Relaxed crystal structures

CaCuP4O12 (C2/c), relaxed in r2SCAN:
{"group": "C2/c", "cell": {"a": 12.23, "b": 8.672, "c": 9.71, "beta": 117.69}, "sites": [["Ca", "4e", 0, 0.5538, 0.25], ["Cu", "4c", 0.25, 0.25, 0], ["P", "8f", 0.0063, 0.2182, 0.4703], ["P", "8f", 0.1917, -0.0026, 0.6908], ["O", "8f", 0.0436, 0.3594, 0.4194], ["O", "8f", 0.0489, 0.2327, 0.9207], ["O", "8f", 0.0872, 0.1201, 0.1792], ["O", "8f", 0.1234, 0.1056, 0.5427], ["O", "8f", 0.2146, 0.4075, 0.8392], ["O", "8f", 0.2417, 0.0825, 0.8388]]}

Cu3O4 (P21/c), relaxed in r2SCAN:
{"group": "P2_1/c", "cell": {"a": 3.369, "b": 8.437, "c": 5.153, "beta": 104.47}, "sites": [["Cu", "2d", 0.5, 0, 0.5], ["Cu", "4e", 0.802, 0.1418, 0.0516], ["O", "4e", 0.0329, 0.9572, 0.2293], ["O", "4e", 0.5676, 0.1912, 0.3338]]}

Cu2P2O7 (Fdd2), relaxed in r2SCAN:
{"group": "Fdd2", "cell": {"a": 19.881, "b": 7.805, "c": 6.133}, "sites": [["Cu", "16b", 0.1712, 0.3472, 0.755], ["P", "16b", 0.2007, 0.3943, 0.2427], ["O", "16b", 0.24, 0.5573, 0.2754], ["O", "16b", 0.1504, 0.4151, 0.0508], ["O", "16b", 0.166, 0.3222, 0.4428], ["O", "8a", 0.25, 0.25, 0.1517]]}

CaCu2O3 (C2/c), relaxed in r2SCAN:
{"group": "C2/c", "cell": {"a": 12.691, "b": 3.399, "c": 6.681, "beta": 106.78}, "sites": [["Ca", "4a", 0, 0, 0], ["Cu", "8f", 0.172, 0.4652, 0.8375], ["O", "4e", 0, 0.4974, 0.25], ["O", "8f", 0.1763, 0.2197, 0.1005]]}

Cu3(PO4)2 (P21/c), relaxed in r2SCAN:
{"group": "P2_1/c", "cell": {"a": 6.191, "b": 4.643, "c": 10.036, "beta": 92.58}, "sites": [["Cu", "2a", 0, 0, 0], ["Cu", "4e", 0.2585, 1.0107, 0.2858], ["P", "4e", 0.2592, 0.4534, 0.1025], ["O", "4e", 0.2383, 0.7853, 0.1035], ["O", "4e", 0.1945, 0.174, 0.4616], ["O", "4e", 0.093, 0.3128, 0.1938], ["O", "4e", 0.4823, 0.3437, 0.1473]]}

Cu3(PO4)2 (P21/c), relaxed in r2SCAN:
{"group": "P2_1/c", "cell": {"a": 5.254, "b": 11.313, "c": 4.949, "beta": 111.73}, "sites": [["Cu", "2a", 0, 0, 0], ["Cu", "4e", 0.6317, 0.1577, 0.2611], ["P", "4e", 0.2433, 0.1165, 0.6122], ["O", "4e", 0.5034, 0.1838, 0.8105], ["O", "4e", 0.2381, 0.9995, 0.7821], ["O", "4e", 0.2791, 0.0836, 0.3247], ["O", "4e", -0.0147, 0.1847, 0.5767]]}

Cu3(PO4)2 (P21/c), relaxed in HSE06:
{"group": "P2_1/c", "cell": {"a": 5.272, "b": 11.378, "c": 4.964, "beta": 111.94}, "sites": [["Cu", "2a", 0, 0, 0], ["Cu", "4e", 0.63, 0.1576, 0.2587], ["P", "4e", 0.241, 0.1158, 0.6131], ["O", "4e", 0.4976, 0.1846, 0.8098], ["O", "4e", 0.2398, 1.0001, 0.7843], ["O", "4e", 0.276, 0.0837, 0.3271], ["O", "4e", 0.9818, 0.1821, 0.5758]]}

CuO (P42/m), relaxed in r2SCAN:
{"group": "P4_2/m", "cell": {"a": 5.403, "c": 5.47}, "sites": [["Cu", "2e", 0, 0, 0.25], ["Cu", "2c", 0, 0.5, 0], ["Cu", "4j", 0.4557, 0.2498, 0], ["O", "8k", 0.1897, 0.309, 0.2382]]}

CaCuO2 (C2/m), relaxed in HSE06:
{"group": "C2/m", "cell": {"a": 5.404, "b": 3.42, "c": 5.247, "beta": 103.86}, "sites": [["Ca", "2a", 0, 0, 0], ["Cu", "2d", 0, 0.5, 0.5], ["O", "4i", 0.2776, 0, 0.7334]]}

CuP2O6 (C2/c), relaxed in r2SCAN:
{"group": "C2/c", "cell": {"a": 12.78, "b": 8.055, "c": 9.524, "beta": 118.6}, "sites": [["Cu", "4e", 0, 0.5544, 0.25], ["Cu", "4c", 0.25, 0.25, 0], ["P", "8f", 0.0113, 0.2432, 0.4768], ["P", "8f", 0.1864, -0.0052, 0.6959], ["O", "8f", 0.0452, 0.3882, 0.4127], ["O", "8f", 0.0365, 0.2674, 0.9078], ["O", "8f", 0.0823, 0.1329, 0.1686], ["O", "8f", 0.1249, 0.1244, 0.5526], ["O", "8f", 0.2197, 0.4078, 0.8285], ["O", "8f", 0.2262, 0.0707, 0.8541]]}
